Relaxed structures from a DFT study of the reaction Te (adatom) + As (top layer) → Te (top layer) + As (adatom) (an adatom's exchange into the top layer) on clean InAs(110)

They can include metastable forms and reference structures, such as a clean host or a free molecule. Learned potentials proposed many of the starting structures, and made any amorphous part.

A slab (As30H12In30Te), relaxed in r2SCAN+rVV10 with the first 24 atoms held:
73
Lattice="12.9031 0 0 0 12.1652 0 0 0 25" pbc="T T F"
H 0 1.01 6
H 4.301 1.01 6
H 8.602 1.01 6
H 0 7.093 6
H 4.301 7.093 6
H 8.602 7.093 6
H 2.151 3.679 6.18
H 6.452 3.679 6.18
H 10.753 3.679 6.18
H 2.151 9.761 6.18
H 6.452 9.761 6.18
H 10.753 9.761 6.18
In 0 0 7.429
In 4.301 0 7.429
In 8.602 0 7.429
As 2.151 4.562 7.429
As 6.452 4.562 7.429
As 10.753 4.562 7.429
In 0 6.083 7.429
In 4.301 6.083 7.429
In 8.602 6.083 7.429
As 2.151 10.645 7.429
As 6.452 10.645 7.429
As 10.753 10.645 7.429
In 2.152 2.917 9.502
In 6.458 2.948 9.544
In 10.747 2.944 9.542
In 2.152 9.047 9.547
In 6.459 9.048 9.544
In 10.743 9.047 9.544
As 4.31 1.412 9.616
As 8.601 1.41 9.616
As 12.898 1.412 9.617
As 4.31 7.534 9.584
As 8.601 7.508 9.614
As 12.897 7.536 9.582
As 2.151 4.526 11.596
As 6.461 4.421 11.741
As 10.745 4.418 11.739
In 4.346 5.99 11.681
In 8.605 5.964 11.729
In 12.857 5.989 11.675
In 0.006 12.047 11.743
In 4.298 12.045 11.741
In 8.606 12.044 11.745
As 2.151 10.497 11.762
As 6.449 10.503 11.756
As 10.759 10.501 11.759
In 2.155 3.082 13.763
As 0.033 1.48 13.868
As 4.272 1.477 13.864
As 8.602 1.451 13.878
As 0.016 7.437 13.852
As 4.283 7.44 13.855
As 8.601 7.495 13.891
In 6.442 2.981 13.999
In 10.76 2.98 14
In 2.148 8.991 13.988
In 6.426 9.004 13.98
In 10.777 8.999 13.983
In 0.025 11.645 15.546
In 4.28 11.643 15.542
In 8.605 11.612 15.539
In 8.6 5.538 15.616
In 0.005 5.57 15.696
In 4.295 5.575 15.7
As 2.141 3.902 16.346
As 6.449 4.233 16.345
As 10.75 4.237 16.345
As 2.153 10.329 16.284
As 6.434 10.352 16.265
As 10.774 10.353 16.267
Te 2.15 6.379 17.48

A slab (As30H12In30Te), relaxed in r2SCAN+rVV10 with the first 24 atoms held:
73
Lattice="12.9031 0 0 0 12.1652 0 0 0 25" pbc="T T F"
H 0 1.01 6
H 4.301 1.01 6
H 8.602 1.01 6
H 0 7.093 6
H 4.301 7.093 6
H 8.602 7.093 6
H 2.151 3.679 6.18
H 6.452 3.679 6.18
H 10.753 3.679 6.18
H 2.151 9.761 6.18
H 6.452 9.761 6.18
H 10.753 9.761 6.18
In 0 0 7.429
In 4.301 0 7.429
In 8.602 0 7.429
As 2.151 4.562 7.429
As 6.452 4.562 7.429
As 10.753 4.562 7.429
In 0 6.083 7.429
In 4.301 6.083 7.429
In 8.602 6.083 7.429
As 2.151 10.645 7.429
As 6.452 10.645 7.429
As 10.753 10.645 7.429
In 2.15 2.953 9.532
In 6.439 2.964 9.543
In 10.764 2.964 9.544
In 2.15 9.02 9.531
In 6.46 9.009 9.52
In 10.744 9.009 9.52
As 0 1.427 9.606
As 4.301 1.427 9.606
As 8.602 1.467 9.583
As 0.001 7.495 9.619
As 4.299 7.495 9.618
As 8.602 7.481 9.613
As 6.437 4.437 11.747
As 10.766 4.437 11.748
In 8.601 5.958 11.742
As 2.15 10.518 11.717
As 6.517 10.528 11.678
As 10.686 10.528 11.678
In 4.34 11.987 11.671
In 12.863 11.988 11.671
In 8.601 12.138 11.713
As 2.15 4.379 11.765
In 0.021 5.961 11.755
In 4.279 5.96 11.755
In 2.15 2.491 13.808
As 4.346 7.634 13.805
As 12.857 7.634 13.805
As 4.426 1.281 13.865
As 12.776 1.281 13.865
As 8.602 1.483 13.895
As 8.601 7.508 13.88
In 6.502 9.111 13.921
In 10.701 9.112 13.921
In 6.432 3.021 14.002
In 10.771 3.022 14.003
In 2.15 9.077 13.966
As 2.147 4.798 14.897
In 8.6 5.562 15.622
In 4.328 11.519 15.613
In 12.875 11.519 15.613
In 8.601 11.654 15.571
In 4.437 5.886 15.727
In 12.761 5.888 15.729
As 6.422 4.293 16.338
As 10.778 4.294 16.339
As 2.15 10.285 16.332
As 6.509 10.285 16.307
As 10.694 10.285 16.307
Te 2.149 5.635 17.533

A slab (As30H12In30Te), relaxed in r2SCAN+rVV10 with the first 24 atoms held:
73
Lattice="12.9031 0 0 0 12.1652 0 0 0 25" pbc="T T F"
H 0 1.01 6
H 4.301 1.01 6
H 8.602 1.01 6
H 0 7.093 6
H 4.301 7.093 6
H 8.602 7.093 6
H 2.151 3.679 6.18
H 6.452 3.679 6.18
H 10.753 3.679 6.18
H 2.151 9.761 6.18
H 6.452 9.761 6.18
H 10.753 9.761 6.18
In 0 0 7.429
In 4.301 0 7.429
In 8.602 0 7.429
As 2.151 4.562 7.429
As 6.452 4.562 7.429
As 10.753 4.562 7.429
In 0 6.083 7.429
In 4.301 6.083 7.429
In 8.602 6.083 7.429
As 2.151 10.645 7.429
As 6.452 10.645 7.429
As 10.753 10.645 7.429
In 2.141 2.949 9.543
In 6.451 2.925 9.496
In 10.763 2.95 9.543
In 2.137 9.041 9.542
In 6.451 9.029 9.537
In 10.766 9.041 9.542
As 0 1.403 9.626
As 4.293 1.415 9.609
As 8.61 1.415 9.609
As 0 7.507 9.609
As 4.287 7.527 9.595
As 8.615 7.528 9.595
As 6.451 4.545 11.584
As 2.121 4.463 11.728
As 10.782 4.464 11.729
In 4.257 6.005 11.715
In 8.645 6.004 11.714
As 6.452 10.469 11.749
In 0 12.014 11.746
In 4.283 11.983 11.691
In 8.621 11.984 11.69
In 0 6.051 11.783
As 2.142 10.459 11.772
As 10.762 10.459 11.771
In 6.452 2.907 13.61
As 4.303 1.425 13.747
As 8.6 1.424 13.745
As -0.001 1.403 13.874
In 2.145 2.92 13.898
In 10.756 2.921 13.898
As 4.306 7.478 13.926
As 8.597 7.479 13.924
As 12.902 7.603 13.965
In 6.451 9.059 14.03
In 2.203 9.136 14.122
In 10.697 9.139 14.122
In 0.001 5.54 15.551
In 4.12 5.472 15.577
In 8.788 5.477 15.577
In 12.901 11.659 15.682
In 4.513 11.981 15.8
In 8.385 11.987 15.803
As 6.454 4.2 15.959
As 2.069 4.115 16.3
As 10.835 4.116 16.301
As 6.45 10.293 16.319
As 2.274 10.562 16.358
As 10.625 10.564 16.358
Te 6.457 1.937 17.298

A slab (As30H12In30Te), relaxed in r2SCAN+rVV10 with the first 24 atoms held:
73
Lattice="12.9031 0 0 0 12.1652 0 0 0 25" pbc="T T F"
H 0 1.01 6
H 4.301 1.01 6
H 8.602 1.01 6
H 0 7.093 6
H 4.301 7.093 6
H 8.602 7.093 6
H 2.151 3.679 6.18
H 6.452 3.679 6.18
H 10.753 3.679 6.18
H 2.151 9.761 6.18
H 6.452 9.761 6.18
H 10.753 9.761 6.18
In 0 0 7.429
In 4.301 0 7.429
In 8.602 0 7.429
As 2.151 4.562 7.429
As 6.452 4.562 7.429
As 10.753 4.562 7.429
In 0 6.083 7.429
In 4.301 6.083 7.429
In 8.602 6.083 7.429
As 2.151 10.645 7.429
As 6.452 10.645 7.429
As 10.753 10.645 7.429
In 2.158 2.945 9.539
In 6.445 2.943 9.536
In 10.75 2.924 9.514
In 2.157 9.038 9.534
In 6.448 9.048 9.55
In 10.751 9.04 9.539
As 0.006 1.423 9.603
As 4.303 1.407 9.623
As 8.593 1.414 9.615
As 0.005 7.527 9.589
As 4.305 7.51 9.609
As 8.595 7.523 9.593
As 10.766 4.484 11.643
As 2.147 4.428 11.733
As 6.447 4.444 11.724
In 0.023 5.991 11.696
In 4.287 5.963 11.721
In 8.598 5.972 11.691
As 2.142 10.508 11.731
As 10.753 10.512 11.733
In 8.604 12.048 11.744
In 0 12.051 11.718
As 6.454 10.497 11.772
In 4.298 12.044 11.759
As 12.859 1.452 13.837
As 8.632 7.454 13.846
As 4.267 1.457 13.901
As 8.693 1.474 13.864
In 6.484 2.881 13.869
In 10.802 3.153 13.91
As 12.869 7.431 13.875
As 4.277 7.546 13.85
In 2.086 2.987 13.981
In 2.076 9.03 13.954
In 6.493 9.012 14.013
In 10.764 9.023 13.956
In 12.874 11.651 15.544
In 3.994 5.657 15.588
In 4.294 11.6 15.555
In 8.63 11.652 15.551
In 8.919 5.787 15.833
In 12.784 5.765 15.932
As 1.991 4.228 16.343
Te 6.426 4.4 16.319
As 2.12 10.341 16.261
As 10.752 10.321 16.273
As 6.473 10.362 16.289
As 10.55 3.702 16.463
As 10.831 5.977 17.609
